Relaxed point defects in SbSeS5 (P1)

Each is one defect in a periodic cell, named by the atoms that it adds and removes. Nearby atoms may have rearranged, and its site needn't be the most stable one. Unless it was free, the lattice is the bulk crystal's, which may come from another functional.

One interstitial B atom (BS40Sb8Se8, charge +3), loosely relaxed in r2SCAN+rVV10:
57
Lattice="-5.9719 -4.9093 7.9543 6.6783 -4.7592 8.9754 -3.5083 9.1257 9.6274" pbc="T T T"
S -0.731 1.263 2.841
Se -0.042 -1.893 4.642
S -2.228 -1.689 4.876
S 0.846 0.28 7.319
B -3.945 -3.425 7.906
S -1.016 -2.437 8.044
S 2.342 -3.124 8.234
S -2.937 -2.195 8.762
Sb 0.293 -4.427 8.942
S 0.397 3.436 8.921
S 3.489 -4.66 9.074
S -3.243 2.753 9.071
Sb 0.887 1.088 9.679
S -2.217 1.131 9.809
S -0.759 4.357 10.31
S -6.323 -1.63 10.414
Sb -3.271 -4.297 11.416
Sb 3.498 -3.744 11.468
S -1.041 -1.378 11.457
Sb -1.988 2.419 11.926
S 3.725 -6.152 11.952
S 0.357 4.63 12.032
S -1.068 -3.278 12.108
S -5.916 2.774 12.167
S -2.675 -6.446 12.575
S 0.475 2.634 12.573
S -1.989 -0.206 12.949
Se 0.635 -6.229 13.156
S 1.875 -1.658 13.227
S -5.25 -1.709 13.284
S -3.312 5.116 13.612
S -1.4 -6.096 14.111
Se -5.011 0.32 14.066
Se -3.854 -3.123 14.315
Se 1.085 0.071 14.327
S 4.362 0.507 14.575
Se 3.02 -2.911 14.652
S -1.017 -0.497 14.731
S -6.971 0.817 15.02
Se -2.071 4.033 15.073
S 1.402 -3.958 15.704
S 2.438 3.265 16.177
S 1.097 -7.769 16.27
S -3.391 3.176 16.591
S -7.047 3.922 17.368
S 0.637 -0.33 17.474
S -2.655 -3.106 17.643
S -0.831 -5.819 17.848
Sb 1.07 -2.779 17.892
Sb 2.736 4.027 18.531
S -2.182 -4.574 18.969
S -0.623 0.088 19.034
S -5.944 3.382 19.035
S 0.509 0.041 20.74
Sb -1.656 -2.482 20.988
S -2.964 0.978 21.789
Se -1.916 -0.562 23.092

One interstitial B atom (BS40Sb8Se8, charge +1), loosely relaxed in r2SCAN+rVV10:
57
Lattice="-5.9719 -4.9093 7.9543 6.6783 -4.7592 8.9754 -3.5083 9.1257 9.6274" pbc="T T T"
S -1.189 0.988 2.945
Se 0.042 -1.76 4.996
S -2.184 -1.803 5.168
S 0.273 0.744 7.249
S -0.604 -3.04 8.328
S -2.276 -2.3 9.194
S -3.128 2.837 9.281
Sb -0.026 -5.256 9.432
Sb 0.871 1.417 9.613
Sb -3.317 8.558 9.817
S -0.592 4.748 10.237
S -2.078 1.404 10.331
S -1.729 -1.57 11.064
Sb 3.191 -4.544 11.351
Sb -3.463 -4.378 11.509
S -1.305 -3.297 12.089
S 3.752 -6.792 12.263
S 0.815 2.937 12.397
Sb -1.712 2.63 12.572
S -2.761 -6.402 12.818
S -5.183 -1.383 12.884
Se 0.593 -6.212 13.35
S 2.19 -1.688 13.525
S -3.023 5.43 13.665
Se -5.072 0.618 13.773
Se -4.198 -2.945 14.168
S -1.509 0.812 14.217
S -1.428 -5.882 14.253
Se 2.39 0.236 14.535
S -7.122 1.006 14.551
Se 3.267 -3.278 14.67
Se -3.679 3.904 15.165
S -0.725 2.287 15.457
S 1.826 -4.37 15.903
B -2.168 3.106 16.363
S 2.817 3.157 16.439
S 1.106 -7.794 16.721
S 0.381 -1.51 16.729
S -5.383 -1.086 16.848
S -2.664 -3.155 16.962
S -0.704 -6.968 17.17
S -3.374 2.057 17.382
S -6.804 3.732 17.363
S -1.33 4.532 17.406
S -0.888 -0.42 17.87
Sb 1.483 -3.269 18.165
S -1.831 -3.866 18.691
S 0.013 3.519 18.693
S -0.662 -6.75 19.232
S -6.113 3.154 19.218
S 0.213 0.375 19.447
S -5.395 0.021 19.891
Sb -1.901 -1.839 20.143
S 0.558 -1.379 20.507
S -1.54 -4.015 21.786
S -3.07 0.914 22.105
Se -1.782 -0.506 23.219

One interstitial B atom (BS40Sb8Se8, charge -1), loosely relaxed in r2SCAN+rVV10:
57
Lattice="-5.9719 -4.9093 7.9543 6.6783 -4.7592 8.9754 -3.5083 9.1257 9.6274" pbc="T T T"
S -1.317 1.124 3.172
S 2.575 -1.323 4.892
Se -1.011 -1.597 5.446
S -3.131 -2.26 5.452
S 1.637 0.904 8.078
S 0.713 -2.676 8.58
S -2.204 1.953 8.607
S -1.181 -2.048 9.056
S 4.718 -2.29 9.297
Sb -4.528 1.315 9.284
S -0.367 5.003 9.976
Sb -3.543 8.454 10.025
Sb 1.393 1.976 10.384
S -1.836 1.186 10.487
S -1.139 -1.767 11.099
Sb -3.255 -4.253 11.3
S 5.059 -1.802 11.276
S -5.273 2.803 11.43
S -0.941 -3.671 11.884
Sb 2.956 -4.293 11.955
S -0.129 5.39 12.005
Sb -2.305 3.056 12.123
S 3.082 -6.751 12.464
S 0.162 3.467 12.731
S 3.65 0.616 13.141
S -5.463 -1.957 13.271
Se -0.046 -6.506 13.399
S -2.639 1.007 13.525
Se -5.839 0.246 13.595
S -3.689 6.017 13.714
S -7.991 0.547 13.913
S 0.486 -1.34 13.992
S -2.015 -5.997 14.316
Se 3.385 -3.494 14.473
Se -3.718 -2.572 14.465
Se 0.562 0.796 14.481
Se -2.454 4.573 14.887
S -1.497 1.262 15.184
S 1.436 -3.917 15.479
B 0.609 -2.2 15.66
S -3.92 3.524 16.133
S -1.134 -2.474 16.288
S 0.537 -7.943 16.662
S 2.547 2.785 16.755
S 1.694 -1.166 16.932
S -7.09 4.086 17.342
S -4.526 -0.629 17.378
S -0.562 4.12 17.572
S -0.821 -3.648 17.962
S 0.319 -0.075 18.038
Sb -2.892 3.984 18.374
S -6.193 3.348 19.027
S 0.245 3.328 19.3
Sb -1.925 -2.258 19.726
S 1.338 0.022 19.803
S -3.729 0.532 22.325
Se -2.31 -0.855 23.309

One interstitial B atom (BS40Sb8Se8, atomic moments summing to 0.5 μB), loosely relaxed in r2SCAN+rVV10:
57
Lattice="-5.9719 -4.9093 7.9543 6.6783 -4.7592 8.9754 -3.5083 9.1257 9.6274" pbc="T T T"
S -1.178 0.983 3.4
S 2.691 -1.517 4.596
Se -0.547 -1.678 5.227
S -2.718 -1.613 5.704
S 0.634 0.655 7.45
S 0.365 -2.877 8.529
S -2.822 2.24 8.641
S -1.535 -2.225 8.915
Sb -4.914 1.101 9.564
S 4.725 -2.214 9.669
Sb 0.938 1.53 9.777
S -0.355 4.857 9.856
Sb -3.428 8.569 10.001
S -1.643 1.416 10.097
S -4.979 4.648 10.758
S -1.553 -1.653 10.904
Sb -3.427 -4.301 11.229
S -5.086 2.729 11.56
Sb 3.194 -4.376 11.678
S 5.175 -1.858 11.666
S -1.258 -3.4 11.96
Sb -2.028 3.005 12.167
S 0.496 3.28 12.497
S 3.114 -6.581 12.836
S 1.422 -1.364 12.758
S -5.322 -1.47 13.134
S -2.374 0.751 13.16
Se -0.09 -6.314 13.571
Se 0.923 0.541 13.677
S -3.827 5.496 13.864
Se -5.335 0.557 14.018
S 4.144 0.922 13.961
Se -4.039 -2.905 14.246
S -2.207 -6.103 14.252
Se 2.652 -2.486 14.277
S -1.047 0.439 14.683
S -7.423 0.918 14.663
Se -2.454 4.197 15.039
S 1.108 -3.653 15.321
S -3.728 2.946 16.317
S 1.098 -0.794 16.626
S 2.539 3.013 16.72
S 0.507 -7.774 16.827
B 0.58 -2.608 16.801
S -4.783 -1.041 16.909
S -1.282 -2.953 17.007
S -7.037 4.184 17.257
S -0.671 4.226 17.796
S 0.257 0.02 18.306
Sb -3.021 3.805 18.558
S -1.363 -3.784 18.883
S -6.16 3.382 18.936
S 0.213 3.24 19.371
S -5.675 0.309 19.736
Sb -1.678 -1.915 20.536
S -3.577 0.791 22.318
Se -2.209 -0.551 23.439

One interstitial B atom (BS40Sb8Se8, charge +2, atomic moments summing to 0.6 μB), loosely relaxed in r2SCAN+rVV10:
57
Lattice="-5.9719 -4.9093 7.9543 6.6783 -4.7592 8.9754 -3.5083 9.1257 9.6274" pbc="T T T"
S -1.169 1.031 3.378
Se -0.467 -1.675 5.143
S -2.645 -1.654 5.606
S 0.633 0.645 7.373
S 0.362 -2.847 8.458
S -1.529 -2.238 8.94
S -3.011 2.316 8.932
S 4.736 -2.202 9.62
Sb -5.054 1.054 9.591
Sb 0.827 1.423 9.712
S -0.456 4.782 9.846
Sb -3.336 8.662 9.961
S -1.712 1.303 10.178
S -1.451 -1.708 10.94
Sb -3.306 -4.362 11.188
Sb 3.243 -4.416 11.59
S 5.147 -1.83 11.622
S -5.627 2.851 11.552
S 0.106 5.267 11.768
S -1.129 -3.481 11.94
Sb -2.04 2.905 12.314
S -3.213 -6.473 12.528
S 0.359 3.377 12.606
S 3.214 -6.63 12.725
S -5.253 -1.438 13.111
S 1.372 -1.121 13.14
S -2.11 0.643 13.34
Se 0.008 -6.381 13.44
S -3.722 5.544 13.727
Se -5.238 0.564 14.049
S -2.077 -6.172 14.191
Se -4.007 -2.883 14.244
Se 1.09 0.779 14.235
Se 2.615 -2.461 14.382
S -7.354 0.931 14.64
S -0.989 0.73 15.026
Se -2.41 4.212 14.972
S 1.086 -3.776 15.351
S -3.727 2.983 16.216
B 0.396 -2.711 16.697
S 2.645 3.04 16.692
S 0.544 -7.695 16.783
S 1.17 -1.013 16.794
S -1.447 -2.981 16.901
S -4.847 -1.106 16.966
S -6.952 4.251 17.229
S -0.624 4.269 17.695
S -0.018 -0.012 18.137
Sb -2.979 3.833 18.464
S -1.589 -3.808 18.77
S -6.06 3.367 18.856
S 0.262 3.265 19.253
S 1.191 0.02 19.783
Sb -1.551 -1.992 20.508
S -1.667 -4.08 21.848
S -3.457 0.726 22.215
Se -2.079 -0.551 23.408

One interstitial P atom (PS40Sb8Se8, charge -1), loosely relaxed in r2SCAN+rVV10:
57
Lattice="-5.9719 -4.9093 7.9543 6.6783 -4.7592 8.9754 -3.5083 9.1257 9.6274" pbc="T T T"
S -1.506 1.341 3.275
S 2.721 -1.564 4.527
Se -0.441 -1.625 5.138
S -2.578 -1.407 5.733
S 1.083 0.405 7.65
S 0.159 -3.044 8.388
S -2.145 1.981 8.484
S -1.615 -2.256 9.02
S 4.523 -2.208 9.339
Sb -4.75 1.462 9.337
Sb 1.696 1.846 9.551
S -0.711 4.75 9.933
Sb -3.548 8.663 10.017
S -1.116 1.254 10.073
S -1.289 -1.758 10.993
Sb -3.421 -4.317 11.215
S 4.847 -1.61 11.282
Sb 2.916 -4.251 11.721
S -5.043 -0.799 11.832
S -0.155 5.388 11.82
S -1.165 -3.605 11.916
Sb -1.882 2.613 12.033
S -6.139 3.15 12.221
S 0.247 3.605 12.784
S 3.12 -6.422 12.939
S -1.279 0.579 13.372
Se -0.062 -6.372 13.532
S 1.591 -1.349 13.606
Se -4.524 0.253 13.588
Se -5.036 -3.176 13.831
S -3.889 5.502 13.823
P -3.171 -1.804 14.066
S -2.185 -6.134 14.183
S -6.79 0.6 14.47
Se 1.787 0.61 14.602
Se 2.726 -2.928 14.715
Se -2.634 4.076 14.97
S -0.344 1.045 15.115
S -2.425 -2.167 15.896
S 1.343 -4.053 15.972
S -3.929 2.822 16.232
S 0.399 -7.741 16.696
S 2.434 3.015 16.775
S -4.957 -0.729 16.975
S -7.175 4.263 17.22
S -0.869 4.089 17.743
S 2.056 -0.813 17.895
S -0.717 -3.506 18.328
S 0.19 -0.1 18.264
Sb -3.236 3.638 18.491
S -6.254 3.379 18.832
S 0.015 3.328 19.436
S 0.141 0.205 20.328
Sb -1.545 -2.729 20.428
S -1.158 -4.8 21.899
S -3.525 0.743 22.264
Se -2.27 -0.693 23.392

One interstitial P atom (PS40Sb8Se8, charge +1), loosely relaxed in r2SCAN+rVV10:
57
Lattice="-5.9719 -4.9093 7.9543 6.6783 -4.7592 8.9754 -3.5083 9.1257 9.6274" pbc="T T T"
S -1.544 1.377 3.27
S 2.562 -1.572 4.269
Se -0.616 -1.493 5.052
S -2.764 -1.311 5.627
S 0.419 -3.105 8.151
S 1.442 0.365 8.224
S -2.129 1.741 8.32
S -1.301 -2.317 8.902
Sb -4.541 1.552 9.092
S 4.54 -2.235 9.294
S -0.873 4.75 9.767
Sb -3.435 8.673 9.997
S -1.356 1.138 10.138
Sb 1.177 1.82 10.238
S -0.833 -1.986 10.891
Sb -3.02 -4.301 11.055
S 4.759 -1.604 11.256
Sb 2.932 -4.234 11.507
S -0.628 -3.916 11.633
S -0.429 5.41 11.674
Sb -2.289 2.758 12.08
S -6.207 3.214 12.101
S -0.041 3.596 12.619
S 2.938 -6.36 12.837
S -1.925 0.579 13.216
Se -0.294 -6.593 13.477
S -5.054 -1.989 13.491
S 1.203 -1.292 13.489
S -4.057 5.679 13.675
Se -2.968 -2.576 13.78
Se -5.11 0.275 13.79
S 4.324 0.422 13.806
S -2.455 -6.527 14.017
Se 2.491 -2.765 14.514
S -7.164 0.553 14.457
Se 1.16 0.673 14.516
Se -2.716 4.219 14.727
S -1.007 0.851 15.014
P -2.609 -3.891 15.687
S 1.203 -3.906 15.888
S -3.885 2.861 15.99
S 0.436 -7.739 16.7
S 2.593 2.899 16.783
S -2.198 -2.295 17.125
S -5.081 -0.916 17.068
S -7.094 4.37 17.17
S -0.649 3.967 17.519
S 2.253 -0.752 17.77
S 0.353 -0.088 18.11
Sb -3.037 3.576 18.237
S -1.091 -3.476 18.434
S -6.119 3.362 18.668
S 0.162 3.316 19.29
S 0.241 0.281 20.139
Sb -1.826 -2.304 20.582
S -3.576 0.551 22.181
Se -2.208 -0.739 23.39

One interstitial P atom (PS40Sb8Se8, charge +3), relaxed in r2SCAN+rVV10:
57
Lattice="-5.9719 -4.9093 7.9543 6.6783 -4.7592 8.9754 -3.5083 9.1257 9.6274" pbc="T T T"
S -1.346 1.143 3.328
Se -0.669 -1.613 4.871
S -2.714 -1.596 5.659
S 0.081 -2.967 8.041
S 1.078 0.36 8.123
S -2.151 1.879 8.35
S -1.591 -2.252 8.94
Sb -4.573 1.472 9.029
S 4.483 -2.356 9.509
S -0.724 4.867 9.941
Sb -3.477 8.555 10.005
S -1.49 1.227 10.184
Sb 0.989 1.799 10.364
S -0.965 -1.816 10.869
Sb -3.007 -4.27 11.177
Sb 3.128 -4.166 11.327
S 4.939 -1.76 11.464
S -0.644 -3.713 11.616
S -0.09 5.383 11.841
S -6.356 3.138 11.914
Sb -2.266 2.904 12.174
S 0.118 3.464 12.636
S 3.01 -6.483 12.768
S -3.053 -6.071 13.012
Se 0.839 -6.721 13.288
S -2.099 0.705 13.292
S -5.204 -1.673 13.365
S 1.074 -1.349 13.45
S -3.939 5.546 13.569
Se -3.163 -2.308 13.731
S 4.265 0.299 13.767
Se -5.29 0.513 13.966
Se 2.491 -2.737 14.415
Se 1.055 0.635 14.44
S -1.909 -5.312 14.526
S -7.411 0.569 14.499
Se -2.586 4.252 14.822
S -1.07 0.87 15.048
P -3.141 -3.862 15.449
S 1.356 -4.045 15.772
S -3.813 2.91 16.032
S 0.262 -7.859 16.639
S -1.952 -2.676 16.735
S 2.519 2.851 16.767
S -5.053 -0.966 17.119
S -7.089 4.218 17.311
S 2.101 -0.847 17.629
S -0.726 4.264 17.596
S 0.175 -0.223 17.932
S -1.159 -3.82 18.261
Sb -3.116 3.763 18.298
S -6.127 3.281 18.861
S 0.13 3.274 19.174
S 0.026 0.187 19.95
Sb -1.92 -2.513 20.386
S -3.104 0.428 22.111
Se -2.048 -1.149 23.313

One interstitial P atom (PS40Sb8Se8, charge -2, atomic moments summing to 0.6 μB), loosely relaxed in r2SCAN+rVV10:
57
Lattice="-5.9719 -4.9093 7.9543 6.6783 -4.7592 8.9754 -3.5083 9.1257 9.6274" pbc="T T T"
Sb -0.066 -0.302 0.557
Se -0.283 -1.581 4.936
S -2.385 -1.323 5.659
Se 0.419 1.629 6.02
S 0.899 0.253 7.658
S -0.08 -3.017 8.201
S -2.189 1.785 8.685
S -1.629 -2.16 9.18
S 4.364 -2.145 9.31
Sb 1.773 1.778 9.407
Sb -4.828 1.487 9.527
S -0.637 4.645 9.799
S -1.034 1.169 10.239
S -0.866 -1.778 11.085
Sb -3.096 -4.075 11.29
S 4.469 -1.476 11.25
S -5.295 -1.195 11.477
S -0.115 5.243 11.696
Sb 2.758 -4.217 11.78
S -0.667 -3.733 11.762
Sb -1.982 2.428 12.201
S 4.93 -3.19 12.307
S -6.188 3.338 12.298
S -3.104 -6.328 12.379
S 0.174 3.517 12.786
S 3.191 -6.393 12.951
Se -4.138 -0.31 13.054
Se 0.018 -6.505 13.533
P -3.41 -2.407 13.717
S -3.791 5.507 13.714
S 1.535 -1.404 13.759
S -1.475 0.633 13.884
S -2.097 -6.236 14.152
S -6.784 0.954 14.432
Se 1.92 0.616 14.509
Se 2.684 -3.001 14.868
Se -2.612 4.093 14.972
S -0.141 1.268 15.266
S -2.445 -2.452 15.519
S 1.372 -4.152 16.171
S -3.978 2.858 16.179
S -4.917 -0.83 16.747
S 0.323 -7.584 16.842
S 2.409 3.037 16.999
S -7.225 4.445 17.336
S -0.949 4.185 17.742
S 2.135 -0.839 17.922
S -0.781 -3.258 18.322
S 0.332 0.04 18.255
Sb -3.346 3.676 18.46
S -6.252 3.463 18.858
S -0.071 3.452 19.452
S 0.262 0.378 20.294
Sb -1.601 -2.458 20.411
S -1.123 -4.5 21.869
S -3.444 0.577 22.308
Se -2.242 -0.845 23.523

One interstitial P atom (PS40Sb8Se8, atomic moments summing to 0.6 μB), loosely relaxed in r2SCAN+rVV10:
57
Lattice="-5.9719 -4.9093 7.9543 6.6783 -4.7592 8.9754 -3.5083 9.1257 9.6274" pbc="T T T"
S -1.473 1.232 3.339
Se -0.467 -1.691 5.013
S -2.615 -1.528 5.627
S -0.465 0.789 6.72
P 1.396 0.793 7.306
S 0.194 -3.034 8.193
S -2.427 2.255 8.545
S -1.551 -2.325 8.956
Sb -4.762 1.594 9.252
S 4.738 -2.229 9.382
Sb 1.681 1.757 9.745
S -0.442 4.787 9.885
S -1.393 1.246 10.007
Sb -3.408 8.564 10.023
S -1.079 -1.835 10.913
Sb -3.086 -4.283 11.196
S 4.899 -1.713 11.382
Sb 2.979 -4.318 11.622
S -0.742 -3.714 11.726
S -0.027 5.266 11.855
Sb -1.99 2.673 12
S -6.168 3.307 12.167
S -3.202 -6.399 12.528
S 0.278 3.394 12.689
S 3.067 -6.498 12.848
S -4.908 -1.464 12.849
S -1.934 0.531 13.268
S 1.197 -1.422 13.545
Se -0.029 -6.433 13.596
S -3.865 5.464 13.651
Se -5.161 0.526 13.768
S 4.307 0.5 13.773
Se -3.364 -2.551 13.991
S -2.14 -6.162 14.256
S -7.262 0.591 14.465
Se 1.172 0.59 14.451
Se 2.502 -2.838 14.661
Se -2.562 4.109 14.843
S -0.963 0.829 15.037
S 1.294 -4.095 15.995
S -3.81 2.833 16.132
S 0.628 -7.797 16.835
S 2.55 2.937 16.777
S -1.947 -2.704 16.901
S -4.658 -0.785 17.054
S -7.025 4.138 17.253
S 1.603 -0.774 17.634
S -0.712 4.149 17.623
S -0.203 -0.12 18.297
Sb -3.072 3.673 18.362
S -1.043 -3.642 18.491
S -6.116 3.285 18.882
S 0.162 3.35 19.302
S 0.138 0.394 20.271
Sb -1.737 -2.235 20.492
S -3.53 0.687 22.308
Se -2.2 -0.72 23.408

One interstitial P atom (PS40Sb8Se8, charge +2, atomic moments summing to 0.6 μB), relaxed in r2SCAN+rVV10:
57
Lattice="-5.9719 -4.9093 7.9543 6.6783 -4.7592 8.9754 -3.5083 9.1257 9.6274" pbc="T T T"
S -1.619 1.442 3.358
S 2.759 -1.665 4.361
Se -0.424 -1.542 4.966
S -2.554 -1.357 5.617
S 1.011 0.687 7.385
S 0.156 -2.952 8.237
S -2.313 1.757 8.354
S -1.63 -2.304 8.977
S -3.864 2.963 8.963
Sb -5.187 0.884 9.217
Sb 1.186 1.608 9.697
S -0.615 4.709 9.731
Sb -3.382 8.635 9.926
S -1.289 1.145 10.076
S -1.231 -1.85 10.957
Sb -3.194 -4.409 11.073
S 4.808 -1.572 11.273
Sb 2.893 -4.236 11.588
S -0.139 5.227 11.672
S -0.932 -3.722 11.785
S -6.201 3.403 12.056
Sb -2.144 2.727 12.272
S 0.187 3.389 12.583
S 3.076 -6.38 12.867
S -5.132 -1.5 12.917
S -1.946 0.529 13.417
Se -0.106 -6.484 13.518
S 1.136 -1.425 13.598
S -3.865 5.621 13.641
S 4.268 0.637 13.706
Se -5.231 0.511 13.814
S -2.253 -6.351 14.095
Se -3.798 -2.814 14.102
S -7.356 0.696 14.431
Se 2.351 -2.966 14.622
Se 1.217 0.516 14.643
Se -2.557 4.192 14.814
S -0.944 0.898 15.155
S 1.007 -4.247 15.793
S -3.795 2.897 16.074
S 2.453 3.084 16.671
S 0.752 -7.709 16.872
S -1.629 -2.11 16.892
S -4.863 -0.936 16.893
S -7.009 4.173 17.11
S -1.149 -7.051 17.238
S -0.726 4.283 17.606
P -1.67 -0.245 17.924
S 0.402 0.141 18.131
Sb -3.067 3.739 18.34
S -1.065 -3.416 18.403
S -6.108 3.269 18.718
S 0.181 3.493 19.272
S 0.356 0.514 20.169
Sb -1.868 -1.993 20.614
S -3.483 0.723 22.098
Se -2.205 -0.681 23.294

One interstitial P atom (PS40Sb8Se8, charge -3), relaxed in r2SCAN+rVV10:
57
Lattice="-5.9719 -4.9093 7.9543 6.6783 -4.7592 8.9754 -3.5083 9.1257 9.6274" pbc="T T T"
S -0.711 0.809 3.146
S 2.486 -1.272 4.429
Se -0.684 -2.066 4.463
S -2.809 -2.068 5.128
S 0.676 0.719 7.272
S -2.332 2.009 8.24
S 0.552 -3.043 8.659
S -1.307 -2.217 8.847
Sb -4.6 1.53 9.039
Sb 1.26 1.365 9.637
Sb -3.225 8.374 9.949
S -1.427 1.483 10.026
Sb 0.356 -5.145 10.066
S -1.351 -1.548 10.824
Sb -3.613 -4.034 11.067
Sb 3.007 -4.278 11.35
S -1.18 -3.338 11.859
S -3.891 5.667 12.448
S 2.633 -6.442 12.503
S 0.509 3.245 12.676
Sb -2.044 3.353 12.668
S -2.26 0.806 12.997
S -5.245 -1.313 13.069
S 1.153 -1.321 13.358
Se -0.371 -6.293 13.698
S 4.127 0.615 13.983
Se -5.289 0.708 13.959
Se -3.988 -2.831 14.112
S -2.525 -5.953 14.169
Se 2.474 -2.719 14.449
Se 0.639 0.44 14.616
S -7.422 0.961 14.606
S -1.565 0.206 14.816
Se -2.373 4.258 15.08
S 1.215 -3.939 15.776
P -1.045 3.034 16.486
S 2.601 2.847 16.641
S 1.122 -7.954 16.717
S -2.174 -3.24 16.867
S -4.499 -1.094 17.071
S -6.782 3.79 17.108
S -0.555 -7.033 17.393
S -0.165 4.75 17.481
S 1.879 -0.788 17.729
S -6.107 -0.113 17.829
S -0.11 -0.332 17.914
S -2.436 2.325 17.89
S -1.356 -3.913 18.625
S 0.618 3.672 19.048
S -6.35 3.322 19.071
S -0.225 -6.918 19.457
S -5.507 0.221 19.779
S -0.315 0.336 19.862
Sb -2.024 -2.284 20.421
S 0.184 -1.299 21.011
S -3.941 0.784 22.439
Se -2.427 -0.601 23.27

One interstitial Al atom (AlS40Sb8Se8, charge +3), loosely relaxed in r2SCAN+rVV10:
57
Lattice="-5.9719 -4.9093 7.9543 6.6783 -4.7592 8.9754 -3.5083 9.1257 9.6274" pbc="T T T"
S -1.248 0.77 2.663
Se 0.125 -1.228 5.412
S -2.116 -0.896 5.675
S 1.629 0.882 7.495
S -1.484 -3.392 7.779
S 4.946 -3.555 8.081
S -4.63 -4.596 8.159
S -1.68 1.639 8.287
S 1.605 -4.526 8.641
S -3.992 3.736 8.879
Sb -4.04 1.241 9.009
S -2.431 -2.243 9.174
S 3.977 -2.375 9.459
S -0.832 1.244 10.119
S -1.023 -1.961 10.632
S -0.955 -3.933 11.291
Sb -3.545 -4.418 11.461
Sb 2.829 -4.502 11.734
Sb -1.722 2.993 11.737
S -5.277 4.565 11.739
S -5.489 2.512 12.145
S -2.706 -6.434 12.709
S 0.447 3.443 12.78
S 3.733 -6.471 12.984
S -4.945 -1.676 13.04
S -2.478 0.889 13.211
S 0.918 -1.456 13.461
Se 0.577 -6.16 13.62
S 3.791 0.817 13.636
S -3.359 6.138 13.729
Se -3.26 -2.66 14.115
Al -4.518 1.612 14.069
S -1.559 -5.797 14.243
Se 0.653 0.601 14.331
Se 2.625 -2.408 14.449
Se -5.902 -0.265 14.431
Se -2.588 4.349 14.768
S -1.403 0.752 15.019
S 3.979 1.448 15.604
S -4.289 3.175 15.629
S 1.748 -3.973 15.727
S 2.699 2.991 15.856
S -1.383 -2.607 16.944
S -3.836 -0.65 17.428
Sb -3.728 -3.129 17.68
S -5.742 -0.037 17.797
S -0.563 -3.759 18.451
S 1.004 -0.241 18.703
Sb -4.176 3.759 18.722
S -0.592 -6.959 18.861
S -7.215 3.212 19.084
Sb 2.294 3.699 19.12
S -0.896 3.167 19.38
S -5.763 0.396 19.839
Sb -1.25 -2.224 20.274
S -3.01 1.149 21.989
Se -1.818 -0.315 23.076

One interstitial Al atom (AlS40Sb8Se8, charge +1), loosely relaxed in r2SCAN+rVV10:
57
Lattice="-5.9719 -4.9093 7.9543 6.6783 -4.7592 8.9754 -3.5083 9.1257 9.6274" pbc="T T T"
S -1.606 1.232 3.436
Se -0.521 -1.695 5.207
S -2.615 -2.239 5.634
S 0.865 0.684 7.223
S 1.218 -2.893 8.45
S -0.688 -2.223 8.808
S -2.947 2.684 9.135
S 4.844 -2.566 9.311
Sb 0.845 1.69 9.484
Sb -5.325 1.773 9.94
S -1.67 1.349 10.022
S -0.562 4.91 9.999
Sb -3.112 8.364 10.026
S -0.804 -1.829 10.831
Sb -3.011 -4.332 11.208
S 4.826 -1.856 11.238
S -0.719 -3.646 11.801
S -6.158 3.123 11.968
Sb -1.915 2.968 12.133
S -5.052 -1.852 12.516
S 0.544 3.238 12.519
S -3.123 -6.397 12.607
Sb 2.705 -4.081 12.742
S 3.071 -6.56 12.895
Se -5.54 0.18 13.191
S 3.82 0.635 13.358
S -2.321 0.871 13.371
S -3.455 5.834 13.435
Se 0.024 -6.521 13.756
S 0.49 -1.248 13.793
S -7.614 0.271 13.952
Se -3.811 -2.824 14.06
S -2.091 -6.16 14.343
Se 0.732 0.795 14.593
Se -2.217 4.459 14.675
S -1.395 1.195 15.146
Se 3.203 -3.525 15.199
Al 0.201 -2.217 15.761
S -3.736 3.498 15.95
S 1.253 -4.174 16.1
S -1.886 -2.37 16.603
S -5.295 -0.896 16.59
S 2.942 2.72 16.759
S 0.82 -8.008 16.917
S -0.277 3.577 17.348
S -6.773 4.095 17.315
S 1.175 -0.864 17.423
S -0.486 0.246 18.177
Sb -2.643 3.789 18.182
S -1.42 -3.449 18.3
S -5.822 3.293 18.947
S 0.396 3.383 19.232
S -5.495 0.28 19.686
S 0.126 1.224 19.784
Sb -1.829 -1.943 20.406
S -3.569 0.596 22.461
Se -2.048 -0.743 23.382

One interstitial Al atom (AlS40Sb8Se8, charge -1), loosely relaxed in r2SCAN+rVV10:
57
Lattice="-5.9719 -4.9093 7.9543 6.6783 -4.7592 8.9754 -3.5083 9.1257 9.6274" pbc="T T T"
Se -0.353 -1.83 5.211
S -2.426 -2.348 5.877
S 0.872 0.666 7.265
S -2.266 2.932 8.118
S 1.044 -3.062 8.401
S -0.754 -2.167 8.813
S 4.63 -2.561 9.378
S -1.66 1.614 9.495
Sb 0.975 1.66 9.688
S -0.31 4.912 9.788
Sb -3.413 8.289 10.023
Sb -5.045 2.119 10.592
S -0.785 -1.697 10.81
Sb -3.17 -4.138 11.196
S 4.444 -2.123 11.393
Sb -2.272 2.893 11.623
S -0.878 -3.48 11.833
S 0.783 3.145 12.192
S -6.296 3.421 12.16
S 4.822 -3.906 12.334
S -3.066 -6.268 12.503
S -5.46 -1.8 12.628
Sb 2.472 -4.727 12.671
S -2.409 0.635 12.703
S 3.159 -7.118 13.16
S 3.722 0.973 13.239
Se -5.666 0.301 13.277
S -3.516 5.603 13.499
S -7.786 0.637 13.88
Se -4.012 -2.792 14.001
Se -0.082 -6.405 14.059
S 1.218 -1.331 14.092
S -2.258 -5.978 14.35
Se 0.551 0.749 14.442
S -1.65 0.749 14.596
Se -2.461 3.988 14.614
Se 3.141 -3.828 14.972
S -3.963 3.211 16.029
Al 0.679 -2.136 16.089
S 1.422 -4.222 16.346
S -1.531 -2.02 16.512
S -4.864 -0.973 16.642
S 2.65 2.8 16.698
S 0.613 -8.042 17.112
S -0.566 3.542 17.292
S -7.059 4.04 17.33
S 1.605 -0.7 17.735
S -0.227 0.301 18.178
Sb -2.896 3.644 18.231
S -1.488 -3.145 18.264
S -6.096 3.333 19.006
S 0.256 3.495 19.138
S -5.362 0.204 19.588
S 0.168 1.381 19.813
Sb -1.996 -1.624 20.211
S -3.71 0.786 22.567
Se -2.253 -0.631 23.435
